Relaxed surfaces of ZnSiLi4 (P-3m1)

Miller indices refer to the conventional cell with roughly a = 4.3 Å, c = 10.3 Å. A slab's termination, or an adsorbate's site, needn't be the most stable one. Unless it was free, the lattice is the bulk crystal's, which may come from another functional.

A (12-34) slab (72 Li, 18 Si and 18 Zn atoms), relaxed in r2SCAN with the first 40 atoms held:
108
Lattice="11.6257 0 0 -4.9825 11.7976 0 0 0 25.373" pbc="T T F"
Li 2.491 9.254 10.732
Li 3.322 0.268 10.809
Li -0.83 3.239 10.797
Li 6.643 6.05 10.874
Si -4.152 10.302 11.245
Zn 8.304 1.385 11.283
Li 4.152 4.371 11.263
Li 0 7.26 11.297
Zn 1.661 2.823 11.578
Si 9.134 5.704 11.617
Li 4.982 8.746 11.565
Li 0.83 11.635 11.599
Li -1.661 9.956 11.987
Li 10.795 0.97 12.065
Li 6.643 3.94 12.053
Li 2.491 6.752 12.13
Zn 4.152 2.087 12.539
Li 0 5.073 12.518
Si 3.322 11.003 12.501
Li 7.474 7.962 12.552
Zn 9.134 3.524 12.834
Li 0.83 9.447 12.821
Li 1.661 0.538 12.855
Si 4.982 6.405 12.872
Li 5.813 10.657 13.243
Li 6.643 1.671 13.32
Li 2.491 4.642 13.308
Li -1.661 7.453 13.386
Zn 0 2.788 13.795
Li 7.474 5.774 13.774
Li 3.322 8.663 13.808
Si -0.83 11.705 13.756
Li 9.134 1.24 14.11
Zn 4.982 4.226 14.09
Si 0.83 7.107 14.128
Li -3.322 10.149 14.076
Li 1.661 11.359 14.499
Li 2.491 2.373 14.576
Li -1.661 5.343 14.564
Li 5.813 8.154 14.641
Li 10.343 1.493 6.569
Li -1.788 5.875 6.671
Li 6.268 9.217 6.704
Li 7.437 4.554 6.998
Li 4.874 2.287 7.511
Si 8.243 7.764 7.567
Li -1.066 8.682 7.693
Li 1.837 9.893 7.753
Si 9.765 3.586 7.888
Li 5.851 6.715 7.908
Zn 4.479 11.016 7.927
Li 7.625 1.922 8.108
Li 3.313 4.967 8.145
Zn 2.594 0.983 8.191
Li 0.678 3.115 8.516
Si 4.066 8.768 8.63
Zn 0.007 11.789 8.795
Li -2.753 10.207 8.948
Si 5.73 4.243 9.027
Li 8.337 5.72 8.992
Li 1.681 7.39 9.031
Zn 9.976 1.453 9.108
Li 6.601 8.875 9.289
Li -0.761 5.467 9.397
Li 3.353 2.834 9.679
Li 2.489 11.46 9.682
Si 0.004 9.612 9.881
Zn 0.725 0.666 9.999
Li 8.257 3.592 10.039
Li 4.146 6.553 10.095
Zn 5.841 2.08 10.229
Li -2.494 7.988 10.178
Si 1.694 4.963 10.303
Li 5.037 10.941 10.428
Li 3.267 6.467 14.945
Si -0.034 0.648 15.07
Zn 7.446 3.531 15.144
Li -0.828 9.421 15.195
Li 5.029 2.02 15.334
Li 4.158 10.856 15.278
Zn 0.935 4.946 15.374
Si 8.3 7.797 15.492
Li 9.933 2.777 15.694
Li 5.815 5.949 15.691
Li 2.422 0.144 15.976
Li 1.703 8.533 16.084
Si 7.557 1.369 16.346
Zn 3.31 4.158 16.265
Li 6.623 10.019 16.342
Li -0.569 7.201 16.425
Li -0.033 11.689 16.381
Zn 8.298 5.62 16.578
Si 4.238 8.641 16.743
Li 0.982 2.496 16.857
Li 9.973 0.644 17.228
Zn -0.934 4.629 17.182
Li 5.661 3.689 17.265
Zn 3.825 6.393 17.446
Si 3.522 2.025 17.485
Li 2.453 10.694 17.465
Li 6.467 7.516 17.62
Li -2.255 8.727 17.68
Si 0.061 9.645 17.806
Li 8.413 3.324 17.862
Li 5.849 1.057 18.375
Li 2.036 8.192 18.669
Li -1.534 11.534 18.702
Li 2.943 4.118 18.804

A (11-24) slab (56 Li, 14 Si and 14 Zn atoms), relaxed in r2SCAN:
84
Lattice="7.6108 0 0 0 13.5394 0 0 0 25.9488" pbc="T T F"
Li 2.621 9.268 6.682
Li 5.576 12.692 6.787
Li 3.49 5.825 7.241
Li 5.56 3.391 7.576
Si 1.432 7.208 7.644
Li 0.979 13.288 7.643
Li 0.069 10.131 7.659
Li 6.481 7.548 7.987
Zn 4.918 10.206 8.014
Li 3.874 0.917 8.363
Si 6.374 1.07 8.351
Li 0.342 4.931 8.463
Zn 2.624 11.244 8.508
Li 3.808 7.958 8.867
Si 5.203 5.566 9.235
Li 1.059 1.932 9.361
Zn 1.412 8.807 9.395
Li 5.085 12.299 9.51
Li 2.529 6.079 9.853
Li 6.348 3.121 10.037
Li 7.532 12.956 10.001
Si 2.53 13.129 10.046
Zn 6.428 9.668 10.074
Li 3.704 3.543 10.158
Li 0.03 6.748 10.273
Li 3.843 10.121 10.666
Li 5.133 0.792 10.904
Si 1.211 4.104 10.984
Zn 5.145 7.376 10.955
Li 1.241 10.832 10.975
Li 6.347 4.927 11.635
Li 2.575 1.627 11.689
Zn 2.571 8.147 11.713
Si 6.297 11.508 11.739
Li 3.808 5.346 12.011
Li 7.56 2.063 12.111
Li 3.787 12.099 12.115
Li 0.059 8.806 12.233
Li 1.233 12.832 12.499
Si 5.032 2.773 12.639
Zn 1.276 5.98 12.553
Li 5.134 9.32 12.706
Li 2.477 3.498 13.243
Si 2.579 10.046 13.31
Zn 6.335 6.838 13.396
Li 6.377 13.525 13.449
Li 7.552 4.013 13.715
Li 3.824 0.719 13.834
Li 0.051 10.755 13.838
Li 3.803 7.472 13.938
Si 1.314 1.31 14.21
Zn 5.039 4.671 14.236
Li 1.263 7.891 14.313
Li 5.036 11.191 14.26
Li 6.37 1.986 14.974
Zn 2.466 5.442 14.994
Si 6.4 8.714 14.965
Li 2.478 12.026 15.045
Li 3.768 2.697 15.283
Li 7.581 6.07 15.676
Li 3.907 9.275 15.791
Zn 1.183 3.15 15.875
Li 1.263 9.697 15.912
Si 5.081 13.228 15.903
Li 0.079 13.402 15.948
Li 5.082 6.739 16.096
Li 2.526 0.519 16.439
Zn 6.199 4.011 16.554
Li 6.552 10.886 16.588
Si 2.408 7.252 16.713
Li 3.803 4.86 17.082
Zn 4.987 1.574 17.44
Li 7.269 7.887 17.485
Si 1.237 11.748 17.598
Li 3.737 11.901 17.585
Zn 2.693 2.612 17.935
Li 1.13 5.27 17.962
Li 7.542 2.687 18.29
Si 6.179 5.61 18.305
Li 6.632 13.069 18.306
Li 2.05 9.427 18.372
Li 4.121 6.993 18.708
Li 2.035 0.126 19.162
Li 4.989 3.55 19.267

A (11-25) slab (56 Li, 14 Si and 14 Zn atoms), relaxed in r2SCAN with the first 34 atoms held:
84
Lattice="7.6108 0 0 3.8054 15.0585 0 0 0 24.581" pbc="T T F"
Li 7.611 14.753 10.331
Zn 6.342 5.822 10.442
Li 8.879 11.771 10.363
Li 7.611 2.95 10.591
Si 1.268 0.149 10.815
Si 2.537 9.132 10.76
Li 3.805 6.331 10.984
Zn 5.074 3.459 11.134
Li 7.611 9.587 11.245
Li 6.342 12.569 11.213
Li 6.342 0.827 11.538
Li 8.879 6.852 11.54
Li 3.805 13.15 11.833
Zn 2.537 4.219 11.944
Li 5.074 10.168 11.865
Li 3.805 1.348 12.094
Si 6.342 7.529 12.263
Si 8.879 13.605 12.318
Li 7.611 4.728 12.487
Zn 1.268 1.856 12.637
Li 3.805 7.984 12.748
Li 10.148 10.966 12.716
Li 5.074 5.249 13.043
Li 6.342 14.282 13.041
Li 7.611 11.547 13.336
Zn 6.342 2.616 13.447
Li 8.879 8.566 13.368
Li 3.805 14.803 13.597
Si 2.537 5.927 13.766
Si 5.074 12.002 13.821
Li 3.805 3.125 13.99
Zn 5.074 0.254 14.139
Li 6.342 9.363 14.219
Li 7.611 6.381 14.25
Li 4.552 11.143 7.045
Li 3.898 2.905 7.08
Li 2.717 5.631 7.066
Li 7.501 6.22 7.378
Li 9.272 14.893 7.459
Li 7.72 12.32 7.688
Si 1.448 3.455 7.832
Zn 6.192 8.781 7.778
Si 10.188 12.546 7.967
Zn 5.009 6.562 8.22
Li 2.54 0.928 8.299
Li 9.064 10.018 8.301
Li 6.425 3.911 8.403
Li 7.577 1.32 8.59
Li 4.907 13.277 8.908
Zn 2.65 7.414 9.013
Li 3.759 4.426 9.168
Si 6.366 10.744 9.154
Si 5.024 1.808 9.276
Zn 8.825 5.134 9.54
Li 3.784 10.893 9.492
Li 7.737 7.858 9.58
Li 10.16 14.212 9.847
Li 2.517 2.45 10.133
Li 5.034 8.48 10.099
Li 1.289 3.626 14.448
Li 10.188 12.654 14.482
Li 5.062 6.922 14.734
Zn 2.591 0.942 15.041
Li 7.484 13.276 15.001
Li 3.826 10.241 15.089
Si 6.392 4.268 15.305
Li 7.657 1.65 15.413
Si 8.855 10.39 15.427
Zn 4.961 13.72 15.568
Li 2.704 7.857 15.673
Li 3.84 4.756 15.991
Li 4.992 2.164 16.178
Li 8.876 5.148 16.282
Li 6.158 11.116 16.28
Zn 10.213 14.572 16.361
Si 5.033 8.588 16.614
Si 2.357 2.621 16.749
Zn 9.03 12.353 16.803
Li 7.502 8.814 16.893
Li 5.949 6.241 17.122
Li 7.72 14.914 17.203
Li 1.088 0.444 17.515
Li 7.518 3.17 17.501
Li 3.059 9.991 17.536

A (01-13) slab (40 Li, 10 Si and 10 Zn atoms), relaxed in r2SCAN:
60
Lattice="4.3941 0 0 -2.1971 15.3757 0 0 0 26.4676" pbc="T T F"
Li 0 10.313 6.555
Li 2.197 6.257 6.741
Li 0 3.303 6.923
Li 2.197 12.755 6.894
Zn 2.197 1.758 7.647
Si 0 5.672 8.012
Si 0 12.112 8.268
Li 2.197 4.149 8.491
Li 2.197 10.488 8.639
Li 0 8.212 8.834
Zn 0 1.526 8.955
Li 0 14.799 9.02
Li 2.197 13.055 9.385
Li 2.197 6.38 9.472
Zn 0 4.171 9.92
Li 0 10.449 10.294
Li 2.197 1.977 10.429
Si 2.197 8.674 10.607
Si 2.197 15.221 10.776
Li 0 6.666 10.896
Li 0 13.18 11.045
Zn 2.197 4.382 11.492
Li 2.197 11.007 11.728
Li 0 2.382 11.819
Li 2.197 0.294 12.157
Li 0 8.924 12.201
Zn 2.197 6.977 12.375
Li 2.197 13.427 12.812
Li 0 4.806 12.894
Si 0 11.484 13.121
Si 2.197 2.644 13.346
Li 2.197 9.321 13.574
Li 0 0.7 13.656
Zn 0 7.151 14.093
Li 2.197 5.203 14.267
Li 0 13.834 14.311
Li 2.197 11.745 14.649
Li 0 3.121 14.74
Zn 0 9.745 14.975
Li 2.197 0.947 15.423
Li 2.197 7.461 15.572
Si 2.197 14.282 15.691
Si 0 5.454 15.861
Li 0 12.15 16.038
Li 2.197 3.678 16.174
Zn 2.197 9.956 16.548
Li 0 7.747 16.995
Li 0 1.073 17.083
Li 0 14.704 17.447
Zn 2.197 12.601 17.513
Li 2.197 5.915 17.634
Li 0 3.639 17.829
Li 0 9.978 17.977
Si 2.197 2.016 18.2
Si 2.197 8.455 18.456
Zn 0 12.37 18.821
Li 2.197 10.824 19.545
Li 0 1.372 19.573
Li 0 7.871 19.726
Li 2.197 3.815 19.913

A (20-25) slab (64 Li, 16 Si and 16 Zn atoms), relaxed in r2SCAN with the first 36 atoms held:
96
Lattice="4.3941 0 0 2.1971 28.0421 0 0 0 25.1009" pbc="T T F"
Zn 4.394 5.436 10.543
Li 2.197 14.984 10.728
Si 4.394 24.259 10.661
Li 2.197 22.671 10.921
Li 2.197 4.029 10.97
Li 4.394 13.499 11.082
Li 2.197 11.781 11.223
Li 4.394 21.251 11.336
Li 4.394 2.609 11.385
Si 2.197 1.021 11.644
Li 4.394 10.296 11.578
Zn 2.197 19.843 11.763
Zn 4.394 18.167 11.941
Si 2.197 8.947 12.059
Li 2.197 27.714 12.125
Li 4.394 7.359 12.318
Li 2.197 16.759 12.368
Li 4.394 26.229 12.48
Li 2.197 24.511 12.621
Li 2.197 5.939 12.733
Li 4.394 15.339 12.782
Si 2.197 13.751 13.042
Li 4.394 23.026 12.976
Zn 4.394 4.531 13.16
Zn 2.197 2.854 13.338
Li 4.394 12.402 13.523
Si 2.197 21.677 13.457
Li 4.394 20.089 13.716
Li 4.394 1.447 13.765
Li 2.197 10.916 13.878
Li 4.394 9.199 14.018
Li 2.197 18.669 14.131
Li 2.197 0.027 14.18
Li 2.197 7.714 14.373
Si 2.197 26.481 14.44
Zn 4.394 17.261 14.558
Li 4.394 27.52 6.689
Li 4.394 17.781 6.836
Li 2.197 10.73 7.06
Li 4.394 20.594 7.094
Li 4.394 1.649 7.25
Si 2.197 18.956 7.502
Zn 4.394 9.309 7.743
Zn 2.197 8.064 7.949
Si 2.197 27.033 7.932
Li 4.394 6.45 8.091
Li 4.394 25.3 8.128
Li 2.197 23.495 8.241
Li 2.197 4.829 8.392
Li 2.197 16.428 8.359
Li 4.394 14.301 8.528
Li 2.197 12.729 8.785
Si 4.394 3.634 8.932
Si 4.394 11.471 9.01
Zn 2.197 20.804 8.998
Zn 4.394 22.357 9.138
Li 2.197 2.157 9.181
Li 4.394 19.043 9.228
Li 2.197 9.966 9.602
Li 4.394 27.246 9.678
Li 4.394 0.784 9.813
Li 2.197 25.545 10.019
Li 4.394 8.341 10.1
Li 2.197 18.027 10.088
Si 4.394 16.362 10.199
Zn 2.197 6.949 10.315
Zn 2.197 15.748 14.786
Si 4.394 6.336 14.902
Li 2.197 4.671 15.013
Li 4.394 14.357 15.001
Li 4.394 25.195 15.082
Li 4.394 21.914 15.288
Li 2.197 23.494 15.423
Li 2.197 12.732 15.499
Li 4.394 3.655 15.873
Li 2.197 20.54 15.92
Zn 4.394 0.341 15.963
Zn 2.197 1.893 16.103
Si 4.394 11.227 16.091
Si 4.394 19.064 16.169
Li 2.197 9.968 16.316
Li 4.394 8.397 16.573
Li 2.197 6.27 16.741
Li 2.197 17.869 16.709
Li 4.394 27.245 16.86
Li 4.394 16.247 17.01
Li 2.197 25.44 16.973
Zn 2.197 14.634 17.152
Si 4.394 23.707 17.169
Zn 4.394 13.389 17.358
Si 2.197 3.742 17.599
Li 4.394 21.049 17.851
Li 4.394 2.104 18.007
Li 2.197 11.968 18.041
Li 4.394 4.917 18.265
Li 2.197 23.22 18.412
